Relaxed structures from a DFT study of Si on As's site at the As core of the Frank partial of vacancy type in GaAs (F-43m)

They can include metastable forms and reference structures, such as a clean host or a free molecule. Learned potentials proposed many of the starting structures, and made any amorphous part.

The defect in the dipole's cell (As307Ga308Si, charge -1), relaxed in r2SCAN:
616
Lattice="21.3215 -21.2769 -1.8854 20.0624 21.2769 1.9412 0 0 16.0337" pbc="T T T"
Ga 26.293 -11.044 0.029
As 26.295 -8.585 0.033
Ga 28.543 -7.616 0.008
As 33.072 -7.455 0.032
Ga 7.864 -6.638 0.043
As 28.515 -5.206 0.022
Ga 24.011 -4.543 0.041
As 7.915 -4.169 0.032
Ga 30.557 -3.879 0.035
As 35.28 -3.734 0.049
Ga 10.279 -3.611 -0.032
Ga 3.352 -2.957 0.03
As 24.104 -2.11 0.039
Ga 29.541 -1.698 0.035
Ga 26.365 -1.223 0.021
As 3.494 -0.472 0.042
As 37.708 -0.354 0.049
As 19.103 -18.342 0.091
Ga 21.49 -17.58 0.094
As 21.583 -15.117 0.073
Ga 23.942 -14.34 0.06
Ga 16.944 -14.1 0.077
As 23.972 -11.876 0.05
As 17.001 -11.635 0.07
Ga 19.348 -10.948 0.065
Ga 12.428 -10.4 0.077
As 19.381 -8.499 0.062
As 12.446 -7.946 0.09
Ga 21.703 -7.753 0.052
Ga 14.815 -7.387 0.058
Ga 35.275 -6.263 0.051
As 21.711 -5.309 0.053
As 14.85 -4.958 0.06
Ga 17.197 -4.33 0.062
Ga 37.638 -2.851 0.055
As 17.253 -1.916 0.082
Ga 19.562 -1.168 0.066
Ga 12.709 -0.591 0.099
Ga 14.962 2.131 0.226
As 12.604 1.732 0.88
Ga 9.483 7.564 1.787
As 7.365 6.177 1.938
As 14.086 7.647 1.913
As 9.539 10.026 1.876
As 16.307 11.023 1.948
Ga 11.692 11.331 1.913
Ga 27.466 -14.297 2.034
As 27.479 -11.793 2.04
Ga 29.694 -10.626 2.016
As 29.765 -8.161 2.031
Ga 25.155 -7.768 2.04
Ga 31.896 -6.784 2.04
As 25.154 -5.317 2.042
Ga 27.413 -4.387 2.026
As 31.891 -4.272 2.04
As 4.504 -3.835 2.032
Ga 6.893 -3.165 2.034
Ga 34.055 -2.934 2.047
As 27.729 -1.954 2.03
Ga 22.994 -1.246 2.047
As 7.17 -0.655 2.024
As 34.065 -0.304 2.04
Ga 4.812 0.316 2.021
Ga 31.873 0.994 2.03
As 22.988 1.18 2.045
Ga 25.293 1.955 2.032
As 4.966 2.817 2.01
As 32.155 3.478 2.021
Ga 7.379 3.597 2.018
Ga 34.539 4.033 2.023
As 25.3 4.362 2.022
Ga 27.644 4.928 2.019
Ga 20.816 5.299 2.021
As 34.65 6.52 2.013
As 27.723 7.362 2.004
As 20.843 7.741 1.993
Ga 30.1 7.866 2.007
Ga 23.153 8.479 1.996
Ga 16.329 8.575 1.973
As 30.123 10.323 1.999
As 23.186 10.923 1.982
Ga 25.524 11.605 1.988
Ga 18.609 11.864 1.964
As 25.562 14.053 1.978
As 18.636 14.322 1.954
Ga 20.975 15.104 1.966
As 21.043 17.564 1.958
As 22.676 -18.408 2.102
Ga 17.935 -17.489 2.094
As 25.12 -15.15 2.067
As 18.061 -15.011 2.081
Ga 20.424 -14.277 2.078
As 20.48 -11.814 2.068
As 13.546 -11.333 2.071
Ga 22.818 -11.046 2.056
Ga 15.899 -10.713 2.074
As 22.844 -8.587 2.054
As 15.924 -8.264 2.074
As 8.958 -7.565 2.055
Ga 18.271 -7.621 2.067
Ga 11.308 -6.958 2.064
As 18.297 -5.186 2.07
As 11.325 -4.476 2.071
Ga 20.61 -4.45 2.059
Ga 13.736 -4.111 2.066
As 20.689 -2.015 2.061
As 13.715 -1.72 2.075
Ga 16.093 -1.075 2.073
Ga 38.949 0.455 2.051
As 16.254 1.306 2.094
Ga 18.511 2.106 2.058
As 18.535 4.534 2.056
Ga 14.037 5.248 2.179
As 11.577 4.744 2.535
As 12.757 1.493 3.39
As 10.854 6.878 3.663
Ga 12.913 8.267 3.909
As 12.895 10.706 3.923
As 15.148 14.249 3.943
As 17.501 17.598 3.948
As 19.966 20.876 3.949
Ga 26.281 -11.044 4.045
As 26.286 -8.583 4.046
As 12.448 -7.934 4.045
Ga 28.519 -7.584 4.027
As 33.077 -7.468 4.041
As 28.502 -5.184 4.038
Ga 24.015 -4.545 4.049
Ga 30.556 -3.876 4.041
As 35.28 -3.735 4.049
Ga 3.352 -2.96 4.028
Ga 29.54 -1.697 4.017
Ga 26.367 -1.228 4.045
As 3.498 -0.477 4
Ga 1.161 0.396 3.996
As 30.533 0.5 4.038
Ga 35.358 0.517 4.036
As 26.398 1.152 4.045
Ga 21.852 2.021 4.048
Ga 15.056 2.179 4.016
As 8.556 2.61 4.047
As 35.615 3.049 4.032
Ga 3.747 3.649 3.996
As 28.735 4.119 4.042
As 21.912 4.454 4.036
Ga 31.121 4.481 4.037
Ga 24.215 5.191 4.042
Ga 17.35 5.325 4.046
As 31.209 6.939 4.017
Ga 33.573 7.484 4.02
As 24.269 7.622 4.001
As 17.447 7.77 3.985
Ga 26.607 8.276 3.987
Ga 19.726 8.588 3.997
As 26.64 10.71 3.986
As 19.75 11.038 3.975
Ga 29.014 11.252 4
Ga 15.132 11.768 3.952
Ga 22.073 11.799 3.983
As 22.12 14.255 3.972
Ga 24.472 14.97 3.983
Ga 17.465 15.128 3.956
Ga 19.87 18.399 3.957
As 19.104 -18.343 4.102
Ga 21.492 -17.584 4.107
As 21.581 -15.12 4.085
Ga 23.939 -14.344 4.075
Ga 16.943 -14.105 4.082
As 23.964 -11.878 4.063
As 17.001 -11.64 4.075
Ga 19.348 -10.949 4.072
Ga 12.435 -10.388 4.06
As 19.382 -8.5 4.069
Ga 21.705 -7.755 4.059
Ga 14.814 -7.366 4.084
Ga 7.856 -6.635 4.059
Ga 35.276 -6.265 4.056
As 21.713 -5.31 4.061
As 14.84 -4.932 4.094
Ga 17.192 -4.321 4.076
As 7.899 -4.164 4.063
Ga 37.637 -2.85 4.062
As 24.104 -2.111 4.053
As 17.247 -1.905 4.066
Ga 19.557 -1.158 4.055
Ga 12.711 -0.782 4.131
As 37.707 -0.353 4.053
Ga 8.246 0.112 4.149
As 19.555 1.27 4.089
Si 15.161 4.5 4.09
Ga 10.267 -3.636 4.178
Ga 11.04 3.087 4.25
As 10.352 -1.221 4.818
Ga 28.612 1.829 4.799
Ga 9.567 7.318 5.782
As 9.603 9.872 5.834
As 7.35 6.14 5.903
As 13.992 7.509 5.948
Ga 11.691 11.308 5.924
Ga 27.498 -14.317 6.048
As 27.492 -11.808 6.036
Ga 29.722 -10.67 5.956
As 29.777 -8.19 6.004
Ga 31.894 -6.782 6.037
Ga 27.412 -4.378 6.046
As 31.89 -4.267 6.045
As 4.467 -3.851 6.042
As 27.747 -1.949 6.045
As 34.125 -0.334 6.049
Ga 4.663 0.337 6.031
Ga 31.932 0.874 6.039
As 22.942 1.169 6.049
Ga 25.219 1.914 6.039
As 4.947 2.818 6
As 32.152 3.414 6.029
Ga 7.375 3.59 6.018
Ga 34.524 4.024 6.034
As 25.341 4.343 6.028
Ga 13.936 5.035 6.019
Ga 27.669 5.062 6.024
Ga 20.801 5.287 6.045
As 34.648 6.512 6.026
As 27.709 7.46 6.012
As 20.855 7.732 5.996
Ga 30.104 7.886 6.015
Ga 16.241 8.507 5.968
Ga 23.162 8.479 6.003
As 30.131 10.339 6.007
As 23.187 10.922 5.989
As 16.282 10.976 5.962
Ga 25.529 11.585 5.996
Ga 18.588 11.841 5.973
As 25.56 14.038 5.99
As 18.626 14.306 5.963
Ga 20.967 15.095 5.972
As 21.041 17.558 5.962
As 22.687 -18.407 6.115
Ga 17.933 -17.488 6.102
As 25.137 -15.15 6.076
As 18.058 -15.009 6.09
Ga 20.42 -14.276 6.086
As 20.478 -11.813 6.077
As 13.536 -11.313 6.077
Ga 22.814 -11.043 6.067
Ga 15.897 -10.727 6.079
As 22.842 -8.585 6.064
As 15.925 -8.283 6.076
Ga 25.152 -7.763 6.051
As 8.972 -7.572 6.061
Ga 18.27 -7.626 6.075
Ga 11.357 -7.087 6.077
As 25.154 -5.312 6.053
As 18.293 -5.193 6.077
As 11.41 -4.662 6.084
Ga 20.605 -4.456 6.065
Ga 13.746 -4.006 6.1
Ga 6.834 -3.167 6.064
Ga 34.07 -2.95 6.054
As 20.661 -2.023 6.066
As 13.858 -1.567 6.139
Ga 22.971 -1.257 6.055
Ga 16.211 -1.031 6.093
As 6.92 -0.64 6.084
Ga 38.958 0.453 6.059
As 16.055 1.36 6.12
Ga 18.376 2.12 6.08
As 18.509 4.544 6.056
As 12.097 3.44 6.394
As 10.381 -1.184 7.344
Ga 28.612 1.831 7.272
As 10.709 6.863 7.844
Ga 12.835 8.207 7.93
As 12.875 10.671 7.939
Ga 26.293 -11.044 8.045
As 26.295 -8.585 8.049
Ga 28.542 -7.616 8.024
As 28.515 -5.207 8.038
As 7.915 -4.17 8.049
Ga 10.278 -3.612 7.986
Ga 3.351 -2.957 8.047
Ga 26.365 -1.223 8.038
Ga 8.328 0.208 7.964
Ga 1.158 0.397 8.035
As 30.532 0.501 8.038
As 26.399 1.157 8.033
As 19.566 1.261 8.05
As 8.576 2.812 8.049
As 35.615 3.047 8.038
Ga 3.767 3.65 8.005
As 28.735 4.126 8.012
As 21.926 4.45 8.041
Ga 31.122 4.483 8.018
Ga 24.226 5.19 8.017
As 31.209 6.941 8.018
Ga 33.569 7.498 8.024
As 24.268 7.621 8.012
As 17.442 7.773 7.975
Ga 26.606 8.273 8.033
Ga 19.733 8.577 7.988
As 26.637 10.707 8.012
As 19.746 11.027 7.979
Ga 29.008 11.25 8.01
Ga 15.112 11.757 7.955
Ga 22.069 11.789 7.989
As 15.142 14.245 7.952
As 22.109 14.245 7.98
Ga 24.457 14.957 7.987
Ga 17.462 15.127 7.963
As 17.503 17.6 7.955
Ga 19.876 18.402 7.965
As 19.991 20.88 7.956
As 19.102 -18.342 8.108
Ga 21.489 -17.58 8.11
As 21.582 -15.117 8.089
Ga 23.941 -14.34 8.077
Ga 16.945 -14.099 8.094
As 23.971 -11.876 8.067
As 17.001 -11.635 8.087
Ga 19.348 -10.948 8.081
Ga 12.429 -10.4 8.094
As 19.381 -8.499 8.079
As 12.446 -7.946 8.106
Ga 21.703 -7.753 8.069
Ga 14.815 -7.386 8.076
As 33.069 -7.45 8.05
Ga 7.864 -6.638 8.06
Ga 35.274 -6.261 8.068
As 21.711 -5.308 8.069
As 14.849 -4.956 8.078
Ga 24.012 -4.544 8.057
Ga 17.196 -4.329 8.086
Ga 30.557 -3.878 8.05
As 35.28 -3.733 8.067
Ga 37.637 -2.851 8.072
As 24.104 -2.11 8.055
As 17.25 -1.915 8.109
Ga 29.541 -1.698 8.05
Ga 19.56 -1.168 8.085
Ga 12.707 -0.584 8.104
As 3.493 -0.473 8.059
As 37.708 -0.354 8.065
Ga 35.358 0.515 8.061
Ga 21.861 2.016 8.056
As 15.099 4.525 8.11
Ga 17.381 5.337 8.066
Ga 14.967 2.121 8.216
Ga 10.728 4.356 8.162
As 12.604 1.749 8.865
Ga 9.476 7.567 9.801
As 14.09 7.653 9.938
As 9.535 10.028 9.894
Ga 11.686 11.337 9.929
Ga 29.69 -10.624 10.033
As 29.764 -8.159 10.048
Ga 27.413 -4.387 10.043
As 4.503 -3.836 10.049
As 27.73 -1.955 10.046
As 7.169 -0.654 10.041
Ga 4.81 0.316 10.039
Ga 31.873 0.995 10.046
Ga 25.296 1.954 10.049
As 4.961 2.817 10.03
As 32.155 3.478 10.037
Ga 7.37 3.599 10.036
Ga 34.539 4.033 10.04
As 25.303 4.361 10.04
Ga 27.646 4.928 10.037
Ga 20.821 5.3 10.041
As 7.361 6.179 9.956
As 34.65 6.52 10.029
As 27.724 7.362 10.021
As 20.842 7.74 10.007
Ga 30.101 7.867 10.024
Ga 23.155 8.478 10.012
Ga 16.337 8.576 9.974
As 30.123 10.323 10.016
As 23.185 10.922 9.998
As 16.306 11.022 9.965
Ga 25.524 11.604 10.005
Ga 18.61 11.862 9.979
As 25.561 14.052 9.994
As 18.635 14.32 9.971
Ga 20.974 15.102 9.982
As 21.042 17.563 9.975
As 22.674 -18.408 10.12
Ga 17.935 -17.489 10.111
As 25.118 -15.15 10.085
As 18.061 -15.011 10.097
Ga 20.424 -14.278 10.095
Ga 27.464 -14.296 10.053
As 20.481 -11.815 10.084
As 27.477 -11.792 10.057
As 13.547 -11.333 10.088
Ga 22.818 -11.046 10.073
Ga 15.899 -10.714 10.091
As 22.844 -8.588 10.07
As 15.924 -8.264 10.091
Ga 25.155 -7.768 10.056
As 8.959 -7.565 10.071
Ga 18.272 -7.623 10.085
Ga 11.308 -6.958 10.081
Ga 31.893 -6.779 10.057
As 25.155 -5.317 10.058
As 18.298 -5.188 10.09
As 11.326 -4.476 10.087
Ga 20.611 -4.452 10.076
As 31.889 -4.268 10.056
Ga 13.735 -4.105 10.082
Ga 6.892 -3.166 10.051
Ga 34.055 -2.932 10.064
As 20.691 -2.017 10.078
As 13.707 -1.711 10.089
Ga 22.996 -1.248 10.064
Ga 16.087 -1.07 10.096
As 34.065 -0.303 10.057
Ga 38.949 0.455 10.068
As 22.99 1.178 10.061
As 16.254 1.319 10.106
Ga 18.522 2.094 10.076
As 18.534 4.524 10.056
Ga 13.999 5.255 10.138
As 11.569 4.747 10.554
As 12.747 1.503 11.395
As 10.85 6.885 11.681
Ga 12.901 8.278 11.922
As 12.891 10.713 11.939
Ga 28.518 -7.583 12.045
Ga 3.351 -2.96 12.045
Ga 29.54 -1.696 12.035
As 3.497 -0.477 12.018
Ga 1.16 0.396 12.013
Ga 15.042 2.113 12.045
As 35.615 3.05 12.049
Ga 3.744 3.649 12.014
As 31.21 6.939 12.034
Ga 33.573 7.484 12.036
As 24.27 7.622 12.017
As 17.436 7.777 12.002
Ga 26.608 8.277 12.004
Ga 19.731 8.581 12.014
As 26.641 10.711 12.003
As 19.747 11.032 11.991
Ga 29.014 11.253 12.017
Ga 15.132 11.768 11.968
Ga 22.071 11.794 11.999
As 15.148 14.249 11.959
As 22.118 14.252 11.989
Ga 24.471 14.968 12
Ga 17.465 15.127 11.973
As 17.501 17.598 11.965
Ga 19.869 18.398 11.974
As 19.966 20.876 11.965
As 19.103 -18.343 12.119
Ga 21.491 -17.584 12.124
As 21.58 -15.12 12.102
Ga 23.938 -14.344 12.093
Ga 16.943 -14.105 12.099
As 23.963 -11.878 12.081
As 17.001 -11.64 12.092
Ga 19.349 -10.951 12.089
Ga 26.28 -11.043 12.063
Ga 12.436 -10.388 12.077
As 26.286 -8.582 12.064
As 19.384 -8.503 12.086
As 12.449 -7.934 12.062
Ga 21.706 -7.756 12.076
As 33.074 -7.463 12.057
Ga 14.814 -7.366 12.101
Ga 7.857 -6.635 12.076
Ga 35.276 -6.263 12.073
As 21.715 -5.311 12.077
As 28.501 -5.184 12.055
As 14.84 -4.93 12.11
Ga 24.016 -4.547 12.065
Ga 17.191 -4.321 12.093
As 7.901 -4.163 12.08
Ga 30.555 -3.876 12.059
As 35.28 -3.734 12.065
Ga 37.637 -2.85 12.079
As 24.107 -2.113 12.069
As 17.247 -1.904 12.083
Ga 19.561 -1.164 12.072
Ga 26.369 -1.229 12.061
As 37.707 -0.352 12.07
As 30.534 0.501 12.055
Ga 35.358 0.517 12.053
As 26.4 1.151 12.062
As 19.562 1.265 12.107
Ga 21.86 2.018 12.066
As 8.554 2.612 12.063
As 28.737 4.119 12.06
As 15.168 4.506 12.102
As 21.915 4.452 12.053
Ga 31.123 4.481 12.054
Ga 24.219 5.192 12.059
Ga 17.431 5.342 12.061
Ga 10.27 -3.637 12.193
Ga 12.712 -0.776 12.152
Ga 8.246 0.112 12.165
Ga 11.034 3.094 12.272
As 10.354 -1.22 12.833
Ga 28.613 1.829 12.817
Ga 9.566 7.323 13.809
As 9.601 9.876 13.85
As 7.351 6.142 13.92
Ga 11.687 11.315 13.94
Ga 29.722 -10.669 13.976
As 29.777 -8.189 14.021
Ga 4.664 0.336 14.047
As 4.948 2.819 14.016
As 32.152 3.414 14.047
Ga 7.376 3.592 14.038
As 25.344 4.343 14.044
Ga 27.671 5.063 14.041
As 34.648 6.512 14.043
As 13.993 7.526 13.955
As 27.709 7.46 14.028
As 20.854 7.733 14.016
Ga 30.104 7.886 14.032
Ga 16.25 8.51 14.001
Ga 23.164 8.479 14.02
As 30.132 10.339 14.024
As 23.187 10.922 14.006
As 16.282 10.977 13.978
Ga 25.53 11.585 14.013
Ga 18.59 11.84 13.992
As 25.561 14.039 14.007
As 18.626 14.305 13.98
Ga 20.967 15.094 13.989
As 21.041 17.558 13.979
As 22.688 -18.406 14.132
Ga 17.932 -17.488 14.119
As 25.137 -15.15 14.093
As 18.058 -15.009 14.107
Ga 20.419 -14.277 14.104
Ga 27.499 -14.317 14.067
As 20.478 -11.814 14.095
As 27.493 -11.808 14.054
As 13.536 -11.313 14.094
Ga 22.814 -11.043 14.085
Ga 15.897 -10.727 14.095
As 22.843 -8.585 14.082
As 15.925 -8.284 14.092
Ga 25.152 -7.764 14.069
As 8.973 -7.571 14.078
Ga 18.27 -7.628 14.09
Ga 11.358 -7.087 14.094
Ga 31.894 -6.782 14.056
As 25.155 -5.313 14.071
As 18.295 -5.196 14.09
As 11.412 -4.661 14.101
Ga 20.607 -4.458 14.081
Ga 27.412 -4.378 14.063
As 31.89 -4.267 14.063
Ga 13.748 -4.006 14.118
As 4.467 -3.851 14.058
Ga 6.835 -3.167 14.08
Ga 34.071 -2.95 14.071
As 20.664 -2.025 14.083
As 27.748 -1.949 14.063
Ga 22.974 -1.259 14.071
Ga 16.208 -1.027 14.105
As 6.921 -0.64 14.1
As 34.126 -0.335 14.065
Ga 38.957 0.453 14.076
Ga 31.933 0.874 14.056
As 22.945 1.168 14.067
Ga 25.222 1.913 14.056
Ga 18.388 2.11 14.097
Ga 34.524 4.024 14.052
As 18.507 4.536 14.088
Ga 13.904 5.074 14.091
Ga 20.806 5.289 14.058
As 13.858 -1.564 14.16
As 16.056 1.373 14.154
As 12.105 3.437 14.406
Ga 28.613 1.831 15.29
As 10.383 -1.183 15.36
As 10.717 6.865 15.862
As 12.877 10.674 15.947
Ga 8.327 0.208 15.98
Ga 3.768 3.649 16.023
As 28.735 4.126 16.029
Ga 31.123 4.483 16.035
Ga 24.225 5.191 16.03
As 31.209 6.941 16.035
Ga 33.569 7.498 16.041
As 24.269 7.622 16.029
As 17.442 7.774 16.003
Ga 12.835 8.211 15.954
Ga 26.606 8.274 16.049
Ga 19.733 8.578 16.011
As 26.638 10.707 16.029
As 19.747 11.028 15.998
Ga 29.009 11.25 16.027
Ga 15.113 11.758 15.974
Ga 22.069 11.79 16.007
As 15.143 14.246 15.967
As 22.109 14.245 15.997
Ga 24.458 14.957 16.004
Ga 17.462 15.128 15.98
As 17.503 17.6 15.972
Ga 19.876 18.402 15.982
As 19.991 20.88 15.973
Ga 1.159 0.398 16.052
As 30.532 0.501 16.055
Ga 35.358 0.515 16.078
As 26.4 1.157 16.051
As 19.567 1.261 16.072
Ga 21.862 2.017 16.071
As 8.584 2.809 16.061
As 35.615 3.046 16.056
As 15.1 4.534 16.134
As 21.926 4.451 16.055
Ga 17.382 5.337 16.104
Ga 10.74 4.352 16.199
